Relaxed structures: Ir3Ag on amorphous Al2O3

The learned potential PET-MAD made the oxide and the electrode by melting and quenching. DFT then relaxed the atoms toward forces of 0.1 eV/Å.

A periodic stack of oxide and electrode (Ag20Al58Ir61O87), relaxed in r2SCAN:
226
Lattice="10.5 0 0 0 10.5 0 0 0 27.4061" pbc="T T T"
Al 10.159 3.61 0.285
O 7.17 6.243 0.555
Al 0.243 6.686 0.68
O 9.253 2.168 0.903
O 1.95 6.712 0.902
O 1.472 3.542 0.997
O 4.548 1.923 1.123
O 6.657 3.688 1.085
O 4.141 4.83 1.132
Al 7.444 2.055 1.154
O 2.596 9.727 1.229
O 6.775 0.43 1.343
O 10.037 5.169 1.276
Al 5.028 0.082 1.435
Al 10.058 0.662 1.485
O 0.099 8.128 1.748
Al 7.401 9.302 1.7
Al 5.057 3.455 1.838
O 5.631 8.82 1.833
Al 2.993 5.85 2.017
O 1.025 1.31 2.125
Al 1.893 8.368 2.122
Al 7.133 6.234 2.356
O 8.953 10.121 2.541
Al 1.553 3.097 2.743
O 7.905 7.807 2.655
Al 2.47 0.457 2.792
O 3.247 7.437 2.825
O 7.701 2.198 2.946
Al 9.745 4.95 3.031
O 4.246 0.144 3.07
O 8.013 4.907 3.14
O 5.612 6.266 3.225
Al 4.901 7.901 3.179
Al 9.528 8.19 3.19
O 2.338 4.858 3.322
O 5.458 3.598 3.524
O 1.576 9.565 3.528
O 2.652 2.08 3.68
O 0.056 3.517 3.664
O 10.102 6.483 3.71
Al 8.241 0.964 4.099
Al 7.269 3.544 4.091
Al 5.088 0.018 4.666
O 9.972 0.772 4.689
Al 5.046 4.908 4.702
O 5.094 8.727 4.72
O 6.761 0.398 4.763
O 9.912 8.558 4.917
Al 0.571 9.89 4.97
Al 2.565 5.415 5.12
Al 10.224 2.479 5.159
O 8.472 2.703 5.204
O 4.098 6.331 5.341
Al 2.949 2.342 5.41
O 3.587 3.972 5.488
O 6.589 4.603 5.471
Al 10.22 6.829 5.465
O 3.899 0.847 5.788
O 1.297 6.269 5.861
O 1.258 2.454 6.008
Al 4.903 7.695 6.171
O 8.952 6.042 6.336
O 1.579 9.859 6.329
Al 7.319 5.504 6.814
O 6.363 7.026 6.861
Ag 7.212 2.137 7.099
Al 3.075 10.298 7.098
O 4.067 8.832 7.185
Ag 9.154 9.384 7.663
Ag 1.196 7.873 7.85
Ir 1.093 1.776 8.098
Ir 9.25 6.427 8.47
Ir 7.038 7.942 8.709
Ir 5.214 1.796 8.891
Ir 7.934 4.211 8.897
Ir 9.207 1.897 9.028
Ir 7.21 0.161 9.139
Ir 3.084 3.211 9.078
Ir 4.88 9.424 9.108
Ir 0.418 4.011 9.236
Ir 2.926 0.595 9.5
Ir 5.439 4.336 9.46
Ir 0.522 9.962 9.593
Ir 2.97 5.515 9.994
Ir 0.558 6.438 10.145
Ir 5.034 6.984 10.088
Ir 2.597 8.152 10.25
Ir 7.525 6.143 10.504
Ir 9.21 8.228 10.488
Ir 6.975 2.417 10.676
Ir 0.698 1.784 10.751
Ir 6.647 8.999 11.036
Ir 9.037 0.274 11.057
Ir 5.014 0.635 11.174
Ir 9.247 3.448 11.21
Ir 3.16 2.527 11.548
Ir 1.234 4.372 11.694
Ir 4.791 4.836 11.821
Ir 1.89 10.158 11.762
Ir 9.484 5.88 12.205
Ir 4.284 8.813 12.181
Ir 2.862 6.601 12.476
Ir 0.539 7.951 12.479
Ir 7.319 4.456 12.664
Ir 6.229 6.886 12.661
Ir 8.348 8.945 12.915
Ir 5.405 2.589 12.97
Ag 8.086 1.677 13.201
Ir 3.628 0.677 13.415
Ir 1.247 2.097 13.422
Ir 6.112 10.276 13.523
Ir 10.437 10.307 13.5
Ir 3.045 4.192 13.581
Ir 9.734 3.812 13.822
Ir 0.99 5.726 14.037
Ir 2.23 9.125 14.152
Ir 5.37 5.021 14.422
Ir 4.28 7.537 14.44
Ir 9.448 7.23 14.461
Ir 6.861 7.98 14.84
Ir 8.18 10.204 15.283
Ir 9.99 1.597 15.365
Ag 7.037 2.536 15.539
Ir 1.26 3.623 15.534
Ir 2.033 0.809 15.579
Ag 4.166 2.612 15.556
Ir 4.391 9.98 15.592
Ag 7.882 5.275 15.699
Ir 3.09 5.571 15.819
Ir 0.243 9.184 15.87
Ir 0.59 6.669 16.364
Ir 2.696 8.002 16.471
Ir 5.336 6.731 16.576
Ir 8.617 8.006 16.786
Ir 6.256 9.222 17.04
Ag 8.182 0.877 17.724
Ag 5.442 1.398 17.698
Ag 4.8 4.29 17.73
Ag 10.147 3.081 17.782
Ag 2.547 2.389 17.914
Ag 0.469 0.489 17.997
Ag 7.453 3.651 18.097
Ag 3.152 10.229 18.093
Ag 1.816 5.045 18.229
Ag 9.546 5.63 18.343
Ag 7.012 6.511 18.602
Ag 0.323 8.276 18.634
Ag 4.343 7.801 18.795
O 2.908 3.919 20.262
Al 8.755 4.471 20.619
O 4.021 8.937 20.804
O 7.123 10.229 20.845
Al 1.976 2.565 20.903
O 7.104 4.993 20.851
O 9.758 8.344 20.863
O 6.64 7.771 21.044
O 8.53 2.677 21.055
Al 2.723 5.399 21.127
O 0.481 3.492 21.211
Al 8.143 8.755 21.244
O 1.825 6.982 21.269
Al 5.635 9.288 21.253
O 0.927 1.069 21.394
O 4.264 6.195 21.425
Al 6.031 6.139 21.486
Al 7.441 1.359 21.581
O 9.786 5.612 21.784
Al 0.13 7.193 21.825
Al 10.01 2.063 21.927
Al 3.208 7.949 22.042
O 5.954 1.763 22.308
O 3.046 1.873 22.393
O 8.89 0.728 22.544
Al 1.925 0.517 22.723
Al 0.319 4.503 22.801
O 2.093 4.885 22.81
O 2.236 9.281 22.845
O 5.532 9.213 23.016
O 8.108 8.63 23.052
Al 4.58 2.267 23.186
O 6.351 6.14 23.297
O 10.297 2.939 23.461
O 4.685 4.033 23.641
O 0.281 7.561 23.639
O 3.625 7.171 23.684
Al 3.413 5.368 23.835
Al 6.725 7.805 23.879
Al 8.683 10.11 23.868
Al 6.32 4.585 24.2
O 1.083 0.385 24.302
O 7.591 3.364 24.316
Al 1.174 9.021 24.318
O 10.027 5.163 24.426
Al 5.537 10.146 24.51
O 7.204 0.174 24.663
O 4.718 1.236 24.718
Al 9.61 6.801 24.872
Al 9.488 3.506 24.955
O 9.791 9.365 25.03
Al 7.495 1.816 25.227
O 7.824 7.131 25.245
O 5.654 8.489 25.285
O 9.208 1.629 25.369
Al 3.814 7.491 25.475
O 3.174 5.688 25.552
O 2.489 8.787 25.7
Al 0.334 1.072 25.829
O 5.995 4.817 25.941
O 0.557 3.03 26.152
O 3.779 3.267 26.428
O 2.037 1.091 26.622
Al 4.827 1.77 26.615
O 8.816 4.149 26.589
O 10.156 7.31 26.555
O 6.601 2.01 26.682
Al 4.359 5.1 26.735
Al 6.603 7.526 26.712
Al 9.41 8.967 26.71
Al 2.166 2.826 26.941
O 4.832 6.931 26.876
Al 2.829 10.059 26.939
O 4.545 10.482 27.011
Al 7.26 4.668 27.167
O 10.284 10.393 27.293
O 7.797 8.791 27.402

A periodic stack of oxide and electrode (Ag20Al58Ir61O87), relaxed in r2SCAN:
226
Lattice="10.5 0 0 0 10.5 0 0 0 28.1752" pbc="T T T"
O 1.558 2.3 0.028
O 6.429 3.993 0.405
O 9.238 4.917 0.434
Al 3.076 6.286 0.378
Al 0.538 0.899 0.607
Al 5.94 2.298 0.638
O 6.685 6.499 0.597
O 3.074 4.582 0.739
O 4.183 1.841 0.777
Al 3.751 0.085 0.889
O 1.929 10.263 0.977
O 1.233 6.522 1.07
Al 2.869 2.988 1.158
Al 1.344 8.347 1.18
Al 7.673 5.195 1.33
Al 5.856 8.012 1.298
O 9.983 8.664 1.423
Al 10.356 5.664 1.611
O 4.273 7.06 1.686
O 5.153 9.814 1.688
O 10.354 1.585 2.077
O 6.424 1.819 2.25
O 8.924 6.504 2.358
O 8.256 10.173 2.676
Al 6.493 0.076 2.777
O 0.42 4.544 2.821
O 6.816 8.095 2.758
O 2.109 8.248 2.827
Al 8.673 8.393 2.84
O 2.441 2.708 2.864
O 7.561 4.508 2.923
Al 0.675 2.825 3.088
Al 3.441 7.008 3.29
Al 9.393 0.844 3.515
Al 6.786 3.08 3.632
O 2.84 5.428 3.838
Al 8.255 5.918 3.993
O 5.04 3.366 4.128
O 8.021 1.86 4.157
Al 1.228 8.789 4.239
Al 3.217 3.615 4.294
O 10.367 9.916 4.314
O 6.015 10.019 4.36
O 0.018 1.999 4.461
Al 0.998 5.398 4.462
O 8.627 7.752 4.53
Al 6.205 8.082 4.502
O 4.358 7.796 4.649
O 6.579 6.283 4.71
O 9.668 5.286 4.881
O 1.14 7.174 5.006
O 1.575 3.861 5.248
O 2.338 9.665 5.268
O 7.17 3.75 5.51
O 3.546 2.208 5.691
Al 8.095 2.189 5.946
Al 5.211 2.947 5.928
Al 0.548 2.611 6.032
Al 3.553 8.573 6.063
Al 6.106 10.31 6.122
Al 2.874 0.658 6.176
Al 6.518 5.295 6.179
O 6.795 8.625 6.221
Al 10.296 10.295 6.167
O 6.325 1.573 6.347
O 8.785 0.589 6.363
Al 8.407 7.856 6.351
O 4.362 10.105 6.536
O 1.134 1.001 6.612
Al 9.427 5.005 6.636
O 9.498 3.221 6.677
O 10.081 8.583 6.744
O 5.067 4.512 6.75
O 8.025 6.107 6.867
Al 0.949 7.364 6.857
O 0.338 5.808 7.21
O 2.577 7.823 7.287
Ag 1.486 4.448 8.521
Ag 7.976 10.443 8.592
Ag 6.426 2.326 8.735
Ag 4.3 0.398 8.927
Ag 4.226 4.312 8.968
Ir 3.22 8.395 9.495
Ir 6.166 8.592 9.621
Ag 10.356 0.482 9.842
Ir 8.923 8.437 10.228
Ir 10.11 3.505 10.256
Ir 4.734 6.661 10.527
Ir 6.502 4.154 10.624
Ir 0.897 8.418 10.608
Ir 2.249 3.198 10.699
Ir 2.174 6.069 10.716
Ir 9.963 6.108 10.697
Ir 7.301 6.505 10.664
Ir 6.407 0.504 10.798
Ir 2.431 0.344 10.9
Ir 8.289 2.016 11.116
Ir 4.481 2.067 11.244
Ir 4.488 9.146 11.539
Ir 4.316 4.552 11.855
Ir 7.098 8.856 11.999
Ir 0.596 1.773 12.169
Ir 8.564 4.41 12.201
Ir 0.712 4.373 12.397
Ag 9.601 9.909 12.51
Ir 2.138 9.08 12.693
Ir 6.465 2.929 12.889
Ir 3.365 6.757 12.946
Ir 0.732 6.939 12.891
Ir 8.613 6.929 12.937
Ir 5.946 6.728 13.03
Ir 3.739 0.518 13.19
Ir 2.825 2.974 13.304
Ir 6.391 0.432 13.477
Ir 8.833 1.986 13.629
Ir 4.569 8.71 14.279
Ir 4.569 4.79 14.416
Ir 7.293 4.929 14.449
Ag 0.93 0.19 14.456
Ir 0.527 2.845 14.623
Ir 9.863 5.291 14.591
Ir 7.239 8.496 14.61
Ir 1.946 5.273 14.654
Ir 4.821 2.137 14.857
Ir 2.125 7.973 15.033
Ag 9.931 8.485 14.981
Ir 8.39 0.293 15.353
Ir 5.818 6.577 15.74
Ir 3.328 10.464 15.916
Ir 8.651 3.369 15.98
Ir 5.904 10.498 15.96
Ir 8.37 6.579 16.29
Ir 6.072 3.791 16.404
Ag 3.114 3.575 16.482
Ir 0.587 6.571 16.616
Ir 3.333 6.375 16.679
Ir 1.181 1.377 16.833
Ir 0.529 4.027 16.831
Ir 4.787 8.464 17.03
Ir 7.583 8.974 17.227
Ir 1.387 9.2 17.195
Ir 7.324 1.57 17.392
Ir 4.71 1.683 17.503
Ir 9.701 10.349 17.564
Ir 9.658 2.375 18.188
Ir 9.086 5.064 18.151
Ag 4.444 4.743 18.63
Ag 6.644 6.608 18.588
Ag 9.665 7.793 18.642
Ir 2.953 7.939 18.601
Ir 7.065 3.738 18.854
Ag 2.165 2.896 18.998
Ag 1.398 5.66 19.001
Ag 2.875 0.274 19.069
Ag 5.733 10.069 19.074
Ag 8.179 0.673 19.862
Ag 4.926 2.174 20.058
Ag 9.006 3.525 20.649
O 3.515 8.298 20.603
Al 6.145 4.684 20.876
O 1.511 5.391 21.185
O 6.654 7.678 21.192
O 1.696 10.433 21.246
O 0.569 2.699 21.403
Al 4.942 7.649 21.469
O 9.499 10.455 21.638
Al 0.401 0.999 21.729
O 4.844 5.81 21.669
O 5.56 3.39 22.013
Al 2.732 9.252 22.014
O 9.652 7.425 22.105
Al 1.357 3.988 22.22
Al 0.707 6.551 22.183
Al 7.788 7.252 22.417
Al 9.582 9.125 22.711
O 1.927 7.72 22.768
O 4.49 8.87 22.773
Al 4.305 4.634 22.88
O 2.859 3.526 23.045
O 7.231 1.015 23.203
O 7.396 5.853 23.311
O 0.519 5.15 23.415
O 7.971 8.759 23.432
Al 6.091 2.438 23.472
O 10.433 1.415 23.642
O 2.594 10.299 23.643
Al 8.726 1.74 24.012
O 4.694 1.308 24.098
O 7.703 3.191 24.224
O 3.702 5.877 24.235
O 0.033 9.382 24.162
Al 4.293 9.953 24.19
O 5.053 3.775 24.306
Al 2.713 7.321 24.31
Al 7.267 10.096 24.272
Al 3.483 2.575 24.504
Al 1.181 0.357 24.562
Al 7.578 4.908 24.72
Al 0.305 5.514 25.088
O 1.976 1.835 25.289
O 1.16 7.052 25.295
O 3.568 8.536 25.256
O 5.89 9.792 25.301
O 8.375 0.519 25.375
Al 4.484 4.994 25.592
O 9.102 5.31 25.602
Al 0.221 8.551 25.693
O 6.319 5.169 25.983
O 3.452 3.598 26.087
O 1.358 9.856 26.211
O 0.776 4.404 26.417
Al 1.877 3.033 26.592
Al 2.881 9.118 26.731
O 9.114 2.724 26.846
O 9.512 8.179 26.816
Al 8.399 1.23 26.983
Al 9.574 4.313 27.005
Al 5.972 10.074 27.058
O 4.282 6.003 27.159
O 4.216 10.087 27.41
O 6.666 1.193 27.557
Al 5.871 5.437 27.652
O 9.525 0.27 27.978
O 2.538 7.996 27.997
O 7.039 9.045 28.109
Al 8.921 9.061 28.146

A periodic stack of oxide and electrode (Ag20Al58Ir61O87), relaxed in r2SCAN:
226
Lattice="10.5 0 0 0 10.5 0 0 0 27.9337" pbc="T T T"
O 3.115 0.336 0.141
O 6.408 10.266 0.118
O 7.366 4.043 0.175
O 0.122 7.438 0.181
Al 5.657 4.059 0.321
Al 6.256 8.555 0.293
O 0.835 1.563 0.589
Al 2.869 5.313 0.683
Al 1.104 3.341 0.764
O 7.965 8.102 0.751
Al 6.344 1.248 0.957
O 4.798 8.246 1.203
O 1.644 9.165 1.235
Al 8.445 3.505 1.404
O 2.741 3.606 1.477
O 8.052 1.69 1.568
Al 1.731 0.4 1.703
O 10.201 3.819 1.77
O 2.16 6.308 1.945
Al 0.923 7.625 1.952
O 5.301 4.08 2.102
O 5.368 1.452 2.433
Al 8.238 7.64 2.517
Al 3.944 2.818 2.573
O 9.831 6.812 2.568
O 6.625 6.888 2.586
Al 8.858 0.547 2.717
O 8.093 4.626 2.717
O 0.159 0.381 2.818
O 2.94 1.081 2.786
Al 5.074 7.753 2.837
Al 6.418 5.15 2.971
O 8.223 9.385 3.065
Al 9.894 5.069 3.22
Al 4.446 0.314 3.398
O 4.269 6.406 3.589
Al 2.49 6.309 3.719
O 1.545 7.907 3.763
O 4.965 9.191 3.905
O 1.056 5.188 4.092
O 8.722 1.194 4.348
O 3.55 3.363 4.271
Al 0.18 0.635 4.62
O 6.31 5.167 4.692
O 8.212 7.344 4.722
O 0.603 2.332 4.907
Al 8.307 9.069 4.871
O 4.518 0.987 4.993
O 9.249 4.698 4.959
O 9.937 9.577 5.248
Al 0.953 8.64 5.275
Al 2.072 3.217 5.356
Al 7.831 5.765 5.408
O 1.736 10.295 5.378
Al 4.74 5.922 5.45
O 2.908 5.961 5.532
Al 4.622 2.703 5.652
Al 7.716 1.292 5.821
Al 5.391 9.108 5.823
O 7.074 10.015 5.781
Al 9.936 3.342 5.895
Al 1.2 5.781 5.865
O 5.486 7.403 6.011
Al 3.197 0.462 6.118
O 6.382 2.434 6.098
O 0.661 7.327 6.391
O 3.018 2.202 6.509
O 0.967 4.162 6.536
O 4.819 4.342 6.531
O 8.966 2.176 6.745
O 4.173 9.786 6.911
O 7.617 5.169 7.027
Al 6.443 3.902 7.197
Ag 8.396 6.789 8.524
Ag 0.675 7.036 8.769
Ag 1.576 4.135 8.919
Ag 4.384 3.534 8.979
Ag 9.564 2.237 9.104
Ag 6.647 1.958 9.321
Ag 9.553 9.225 9.311
Ag 3.876 10.369 9.266
Ag 3.346 6.478 9.413
Ag 6.886 4.803 9.718
Ag 6.731 8.874 9.672
Ir 9.668 4.888 10.229
Ag 1.069 0.543 10.301
Ir 1.918 8.399 10.95
Ir 8.256 0.47 10.958
Ir 3.366 1.958 11.127
Ir 4.462 8.376 11.146
Ir 1.11 5.942 11.242
Ag 8.107 6.834 11.272
Ir 0.894 3.263 11.444
Ir 3.294 4.404 11.357
Ir 5.604 0.351 11.538
Ir 8.447 3.127 11.521
Ir 5.156 6.077 11.515
Ir 5.712 3.23 11.606
Ir 10.008 9.127 12.027
Ir 3.068 10.224 12.337
Ir 7.396 9.174 12.521
Ir 10.021 1.295 12.605
Ir 1.075 7.401 13.339
Ir 1.964 1.926 13.432
Ir 4.635 1.798 13.506
Ir 1.86 4.679 13.495
Ag 7.389 1.424 13.563
Ir 9.867 3.796 13.574
Ir 7.292 4.188 13.568
Ir 4.612 4.434 13.624
Ir 6.389 6.693 13.58
Ir 5.064 9.15 13.592
Ir 9.053 7.425 13.826
Ir 3.758 6.875 13.873
Ir 1.066 9.979 13.907
Ir 9.069 9.978 14.471
Ir 3.284 0.216 15.111
Ir 10.434 1.697 15.101
Ir 0.015 5.791 15.133
Ir 7.146 8.509 15.197
Ir 5.89 0.334 15.537
Ir 3.08 3.043 15.452
Ir 7.886 5.85 15.537
Ir 2.283 8.263 15.459
Ir 5.809 3.117 15.582
Ir 8.45 3.325 15.891
Ir 5.209 5.737 15.862
Ir 2.49 5.617 16.031
Ir 4.792 8.384 16.112
Ir 0.321 9.755 16.429
Ir 0.63 3.758 16.704
Ir 9.259 7.666 16.948
Ir 1.738 1.362 16.984
Ir 8.259 10.102 17.017
Ir 4.303 1.467 17.218
Ir 6.938 1.751 17.527
Ir 6.667 7.179 17.481
Ir 9.63 1.652 17.556
Ir 4.044 4.118 17.567
Ir 3.032 9.608 17.599
Ir 9.125 5.182 17.683
Ir 1.341 7.555 17.672
Ir 6.79 4.307 17.81
Ir 3.85 6.856 18.032
Ir 5.811 9.928 17.968
Ir 1.912 5.063 18.64
Ir 10.379 3.53 19.127
Ag 0.498 10.072 19.106
Ir 10.278 6.513 19.293
Ag 2.39 2.295 19.383
Ag 8.372 8.66 19.415
Ag 5.136 2.438 19.542
Ag 5.29 5.315 19.823
Ag 5.667 8.064 19.858
Al 7.728 3.961 20.368
Al 2.859 6.904 20.47
O 9.251 3.093 20.779
O 2.52 5.143 20.753
O 1.504 7.937 20.952
O 6.491 2.845 21.296
O 7.91 5.48 21.49
Al 9.245 6.747 21.542
O 5.903 10.053 21.454
O 4.088 7.606 21.705
O 0.279 0.066 21.805
Al 6.699 1.071 21.83
O 1.363 2.569 21.789
Al 10.055 1.966 21.893
O 8.738 8.4 21.877
Al 1.595 9.362 21.886
O 3.11 10.339 22.028
O 8.426 0.875 22.064
Al 4.583 9.26 22.225
Al 2.344 4.202 22.282
O 3.746 2.957 22.355
Al 2.656 1.526 22.522
Al 9.241 9.896 22.511
O 5.307 5.283 22.757
Al 5.455 3.308 22.904
Al 7.052 5.37 23.023
O 2.514 6.018 23.05
O 10.073 6.384 23.123
O 5.797 1.467 23.289
Al 4.187 6.609 23.364
O 9.939 2.579 23.568
O 7.251 3.734 23.594
O 1.414 8.702 23.581
Al 1.166 6.914 23.676
O 4.792 8.512 23.879
O 1.792 1.028 24.05
O 2.034 3.808 24.157
O 7.558 6.548 24.178
O 9.623 10.068 24.31
Al 0.898 2.522 24.63
Al 8.591 3.145 24.596
Al 0.942 10.048 24.649
O 5.004 3.357 24.77
Al 9.388 6.157 24.846
Al 5.918 1.865 24.976
O 3.998 5.918 25.153
Al 3.468 4.073 25.265
O 0.669 6.565 25.343
O 6.963 9.451 25.259
O 7.675 1.7 25.368
O 9.239 4.532 25.371
Al 7.218 7.676 25.441
Al 5.1 9.516 25.352
Al 8.388 0.061 25.553
O 4.799 0.717 25.714
O 0.008 1.835 25.955
O 8.851 7.517 26.027
O 3.987 8.721 26.422
O 1.323 9.828 26.376
O 2.951 2.884 26.47
Al 4.289 6.863 26.67
O 6.065 7.419 26.745
Al 1.043 6.411 27.02
Al 0.296 0.634 27.121
Al 3.881 1.541 27.065
O 9.284 10.11 27.087
O 2.637 7.058 27.446
Al 9.252 8.329 27.524
Al 2.675 9.133 27.589
O 1.358 4.807 27.682
O 4.46 5.296 27.757
O 5.308 2.341 27.856

A periodic stack of oxide and electrode (Ag20Al58Ir61O87), relaxed in r2SCAN:
226
Lattice="10.5 0 0 0 10.5 0 0 0 28.7391" pbc="T T T"
O 7.192 9.43 0.096
Al 3.067 1.071 0.184
O 3.885 2.672 0.16
Al 8.723 5.082 0.411
O 5.019 7.361 0.396
O 4.267 10.162 0.496
O 8.145 3.356 0.603
Al 5.497 3.071 0.732
Al 1.595 5.398 0.668
Al 3.533 8.433 0.722
Al 9.073 9.391 0.653
O 9.212 0.626 0.832
O 0.497 9.313 0.769
O 6.382 1.551 0.941
Al 5.954 10.322 0.942
O 10.382 4.965 1.023
O 7.608 6.164 1.033
O 2.158 6.959 1.229
Al 0.572 0.608 1.389
Al 8.223 1.854 1.597
Al 6.024 6.338 1.573
O 5.169 4.649 1.654
O 2.429 1.063 1.961
O 2.029 4.364 2.124
O 8.754 8.678 2.215
O 10.359 2.2 2.335
Al 0.303 3.91 2.489
O 3.361 8.713 2.501
O 6.077 9.674 2.628
Al 3.698 4.541 2.716
Al 2.432 7.283 2.931
O 7.642 1.669 3.197
O 6.289 7.115 3.205
O 0.28 10.296 3.169
O 3.701 6.147 3.427
Al 7.402 8.619 3.426
Al 10.142 8.66 3.357
Al 3.097 1.652 3.474
Al 4.536 9.374 3.615
O 4.045 3.172 3.727
O 4.461 0.596 3.939
Al 0.081 1.36 3.939
O 10.005 4.241 3.948
O 0.975 7.526 3.895
Al 6.343 0.94 4.079
O 1.637 2.125 4.427
Al 5.09 6.697 4.493
O 8.838 8.141 4.484
O 7.142 10.007 4.847
O 4.546 8.277 4.951
O 5.401 5.123 5.231
O 9.708 0.948 5.377
O 6.073 2.102 5.392
O 1.774 5.198 5.418
Al 4.808 3.413 5.488
Al 9.646 4.437 5.609
Al 0.966 6.71 5.594
Al 1.817 3.483 5.699
O 9.814 6.148 6.024
Al 8.428 10.361 5.986
Al 8.632 7.452 6.089
O 8.038 4.026 6.19
O 3.344 3.036 6.331
O 7.062 6.821 6.365
O 0.201 3.222 6.5
Al 6.641 5.165 6.574
Al 7.095 2.59 6.749
O 1.14 7.971 6.784
O 9.042 8.98 6.899
Al 10.099 1.637 7.072
O 8.21 1.272 7.211
O 5.825 3.72 7.246
O 0.539 0.255 7.551
Al 0.158 9.038 7.832
Ag 4.036 9.399 7.877
Ag 4.116 2.639 8.4
Ag 1.956 6.794 8.633
Ag 4.649 6.668 8.846
Ag 7.403 6.705 9.104
Ag 0.405 3.621 9.339
Ag 8.215 4.132 9.4
Ir 8.171 0.701 9.499
Ir 0.377 0.838 9.621
Ir 5.534 0.657 9.676
Ir 2.948 0.731 9.833
Ag 10.029 6.249 9.767
Ag 2.901 4.573 9.88
Ir 9.578 9.023 10.187
Ir 1.676 9.053 10.237
Ir 6.853 9.078 10.39
Ir 5.668 4.653 10.615
Ir 4.256 9.057 10.571
Ir 6.895 2.374 10.956
Ir 4.293 2.471 11.171
Ir 9.487 2.202 11.325
Ir 2.832 6.926 11.36
Ir 5.702 6.986 11.362
Ir 1.631 2.245 11.585
Ir 8.409 7.4 11.837
Ag 0.694 4.877 11.968
Ir 0.477 7.699 12.04
Ir 8.219 10.457 12.028
Ag 8.324 4.713 12.171
Ir 0.298 10.482 12.325
Ir 2.852 10.429 12.389
Ag 5.588 0.234 12.582
Ir 3.504 4.637 12.615
Ir 5.813 3.591 13.022
Ir 4.098 8.202 13.125
Ir 7.874 2.109 13.413
Ir 6.709 8.359 13.428
Ir 3.76 1.967 13.709
Ir 5.455 6.052 13.748
Ir 10.349 2.295 13.778
Ir 9.324 8.796 13.841
Ag 9.746 6.127 14.149
Ir 1.513 8.921 14.15
Ir 1.871 3.625 14.315
Ag 2.048 6.316 14.313
Ir 1.591 0.919 14.911
Ir 3.788 10.079 14.861
Ir 7.471 10.433 14.873
Ag 7.529 4.751 15.028
Ir 4.327 4.194 15.138
Ir 6.009 2.118 15.244
Ir 5.036 7.862 15.538
Ir 10.295 4.035 15.777
Ir 7.714 7.917 15.786
Ir 8.638 2.073 15.874
Ir 10.346 8.334 16.172
Ir 3.632 1.783 16.464
Ir 2.493 8.275 16.513
Ir 5.569 10.437 16.63
Ir 2.244 3.957 16.86
Ir 3.73 6.021 16.923
Ir 0.766 0.018 17.083
Ir 1.085 6.225 17.053
Ir 8.725 10.158 17.113
Ir 5.617 3.775 17.312
Ir 6.391 6.224 17.297
Ir 9.082 6.437 17.493
Ir 8.245 3.965 17.633
Ir 3.229 10.235 17.944
Ir 7.007 1.698 18
Ir 4.881 8.226 18.022
Ir 9.746 1.819 18.189
Ir 1.797 2.02 18.315
Ir 7.396 8.308 18.348
Ir 0.17 4.188 18.446
Ir 5.816 10.317 19.114
Ag 3.838 3.752 19.323
Ag 6.597 4.853 19.712
Ag 8.667 10.324 19.776
Ag 3.637 0.953 20.338
Ag 6.23 2.117 20.577
Al 9.877 4.361 20.742
O 8.394 5.325 21.004
O 2.949 3.8 21.484
Al 9.176 6.736 21.648
O 10.238 2.834 21.692
O 9.95 8.308 21.731
O 0.213 5.625 21.77
O 8.646 0.291 21.905
O 2.028 1.039 22.029
Al 1.578 2.726 21.998
O 5.665 5.422 22.266
O 7.457 2.964 22.438
Al 8.873 1.917 22.451
Al 4.045 4.665 22.535
O 7.801 7.571 22.589
Al 8.476 9.304 22.827
O 2.188 8.937 23.04
Al 1.372 5.475 23.1
O 3.086 6.088 23.091
Al 0.526 8.393 23.089
Al 6.4 6.757 23.231
Al 6.542 4.146 23.253
Al 2.683 0.196 23.4
O 1.425 3.725 23.508
O 4.929 3.487 23.693
O 5.195 7.886 23.805
Al 3.375 7.768 23.869
O 0.676 6.855 23.973
O 9.892 9.361 24.038
O 7.139 9.898 23.957
O 8.979 1.724 24.233
O 2.863 1.692 24.375
O 7.039 5.481 24.417
O 3.833 9.859 24.534
Al 5.574 9.534 24.722
Al 4.484 2.197 24.915
Al 7.623 0.84 25.171
O 5.824 1.088 25.223
Al 2.032 3.289 25.152
O 9.546 4.683 25.247
Al 9.554 2.912 25.441
O 1.738 5.078 25.533
Al 0.194 6.09 25.566
O 9.251 7.233 25.607
O 2.898 7.7 25.565
Al 9.653 9.008 25.741
Al 8.08 5.907 25.881
O 0.682 2.316 25.958
O 3.624 3.244 26.069
O 8.189 9.94 26.213
O 8.142 2.308 26.415
Al 3.383 9.308 26.402
O 5.177 8.881 26.495
O 0.612 9.719 26.529
Al 2.572 6.23 26.662
O 4.366 5.849 26.825
O 6.984 7.12 26.812
Al 1.258 0.873 26.889
O 2.989 0.474 26.989
O 0.874 6.806 27.16
Al 5.307 7.224 27.295
Al 7.654 8.673 27.345
O 8.346 4.937 27.404
Al 4.052 4.094 27.533
Al 7.545 3.379 27.626
O 5.854 3.726 27.843
O 9.339 8.412 27.905
Al 0.788 8.456 27.949
O 2.678 8.492 27.92
O 2.542 4.923 28.07
O 1.254 1.278 28.581
